Relaxed structures from a DFT study of these cases:
- rock-salt MgO with 1 Ca for Mg in 16 formula units; stress-free
- rock-salt CaO; stress-free

They can include metastable forms, forms that only their symmetry keeps from distorting, and reference structures, such as a clean host or a free molecule. Many lattices were held, and may come from another functional. Learned potentials proposed many of the starting structures, and made any amorphous part.

A crystal, started in the rock salt structure (CaMg15O16), relaxed in PBEsol with the lattice free:
{"group": "Im-3m", "cell": {"a": 8.507}, "sites": [["Ca", "2a", 0, 0, 0], ["Mg", "6b", 0, 0, 0.5], ["Mg", "24h", 0, 0.2526, 0.2526], ["O", "8c", 0.25, 0.25, 0.25], ["O", "12d", 0, 0.25, 0.5], ["O", "12e", 0, 0, 0.2615]]}

A crystal, started in the rock salt structure (CaMg15O16), relaxed in r2SCAN+rVV10 with the lattice free:
{"group": "Im-3m", "cell": {"a": 8.465}, "sites": [["Ca", "2a", 0, 0, 0], ["Mg", "6b", 0, 0, 0.5], ["Mg", "24h", 0, 0.2528, 0.2528], ["O", "8c", 0.25, 0.25, 0.25], ["O", "12d", 0, 0.25, 0.5], ["O", "12e", 0, 0, 0.2622]]}

A crystal, started in the rock salt structure (CaMg15O16), relaxed in LDA with the lattice free:
{"group": "Im-3m", "cell": {"a": 8.408}, "sites": [["Ca", "2a", 0, 0, 0], ["Mg", "6b", 0, 0, 0.5], ["Mg", "24h", 0, 0.2526, 0.2526], ["O", "8c", 0.25, 0.25, 0.25], ["O", "12d", 0, 0.25, 0.5], ["O", "12e", 0, 0, 0.2616]]}
